Relaxed structures: Fm-3m TiN(100) on Pm-3m LaPd3(100)

2 cells of TiN(100) on 1 of LaPd3(100), with [010] along [010]; the film is strained by −1.1% and −1.1% in the plane and +0.6% along its normal. The learned potential PET-MAD placed the film on the substrate, for up to three pairs of terminations. DFT then relaxed up to 6 Å on each side of the interface, with the rest of the substrate held and the rest of the film rigid, and the same atoms of each slab alone.

The interface (3 La, 12 N, 9 Pd and 12 Ti atoms), relaxed in r2SCAN+rVV10:
36
Lattice="4.1837 0 0 0 4.1837 0 0 0 38.4" pbc="T T F"
La 0 0.001 7.501
Pd 2.091 2.087 7.884
Pd 0.001 2.091 9.706
Pd 2.091 4.181 9.705
Pd 2.089 2.091 11.82
La 4.179 4.182 11.836
Pd 4.18 2.091 13.9
Pd 2.087 4.183 13.9
La 4.179 0 15.975
Pd 2.087 2.091 15.987
Pd 2.087 0 18.099
Pd 4.179 2.092 18.099
Ti 2.087 2.093 20.118
Ti 4.178 0.001 20.202
N 2.087 0.001 20.276
N 4.178 2.093 20.276
N 4.178 0.001 22.27
N 2.087 2.093 22.26
Ti 2.087 0.001 22.361
Ti 4.178 2.093 22.361
Ti 4.178 0.001 24.433
Ti 2.087 2.093 24.438
N 2.087 0.001 24.501
N 4.179 2.093 24.501
Ti 2.087 0.002 26.618
N 4.18 0.001 26.585
N 2.088 2.093 26.585
Ti 4.179 2.094 26.618
Ti 2.085 2.091 28.703
N 4.178 2.091 28.724
N 2.087 4.183 28.724
Ti 4.177 4.183 28.703
Ti 4.179 2.09 30.716
Ti 2.087 4.182 30.716
N 4.179 0.001 30.913
N 2.087 2.093 30.913

The strained slab of Fm-3m TiN(100) alone (12 N and 12 Ti atoms), relaxed in r2SCAN+rVV10:
24
Lattice="4.1837 0 0 0 4.1837 0 0 0 24" pbc="T T F"
N 2.088 0.003 6.642
N 4.18 2.095 6.642
Ti 4.179 0.003 6.814
Ti 2.088 2.095 6.814
N 4.179 0.003 8.793
N 2.088 2.095 8.793
Ti 2.088 0.003 8.861
Ti 4.179 2.095 8.861
Ti 4.179 0.003 10.912
Ti 2.087 2.095 10.912
N 2.087 0.004 10.973
N 4.179 2.095 10.973
N 4.18 0.003 13.047
N 2.088 2.095 13.047
Ti 2.087 0.004 13.08
Ti 4.179 2.096 13.08
N 2.087 0.001 15.186
Ti 4.177 0.001 15.165
Ti 2.085 2.093 15.165
N 4.178 2.093 15.186
Ti 2.087 0.001 17.179
Ti 4.179 2.093 17.179
N 4.179 0.003 17.375
N 2.088 2.095 17.375

The interface (3 La, 12 N, 9 Pd and 12 Ti atoms), relaxed in r2SCAN+rVV10:
36
Lattice="4.1837 0 0 0 4.1837 0 0 0 38.4" pbc="T T F"
Pd 4.179 2.089 7.336
Pd 2.089 4.179 7.335
La 0 4.183 9.254
Pd 2.09 2.09 9.357
Pd 0.002 2.092 11.415
Pd 2.091 4.183 11.414
La 0.003 4.177 13.444
Pd 2.095 2.085 13.51
Pd 0.005 2.077 15.617
Pd 2.098 4.171 15.617
La 0.009 4.161 17.564
Pd 2.102 2.068 17.938
N 2.106 2.059 20.135
N 0.014 4.151 20.162
Ti 0.014 2.059 20.319
Ti 2.106 4.151 20.319
N 0.015 2.058 22.319
N 2.107 4.149 22.319
Ti 2.106 2.057 22.4
Ti 0.015 4.15 22.367
Ti 0.015 2.057 24.439
Ti 2.106 4.149 24.439
N 2.107 2.057 24.494
N 0.014 4.149 24.497
N 0.015 2.056 26.574
Ti 2.106 2.057 26.607
Ti 0.014 4.149 26.607
N 2.107 4.148 26.574
Ti 0.012 2.054 28.692
N 2.106 2.054 28.713
N 0.014 4.146 28.713
Ti 2.104 4.146 28.692
Ti 2.106 2.054 30.706
Ti 0.014 4.146 30.706
N 0.015 2.056 30.902
N 2.107 4.148 30.902
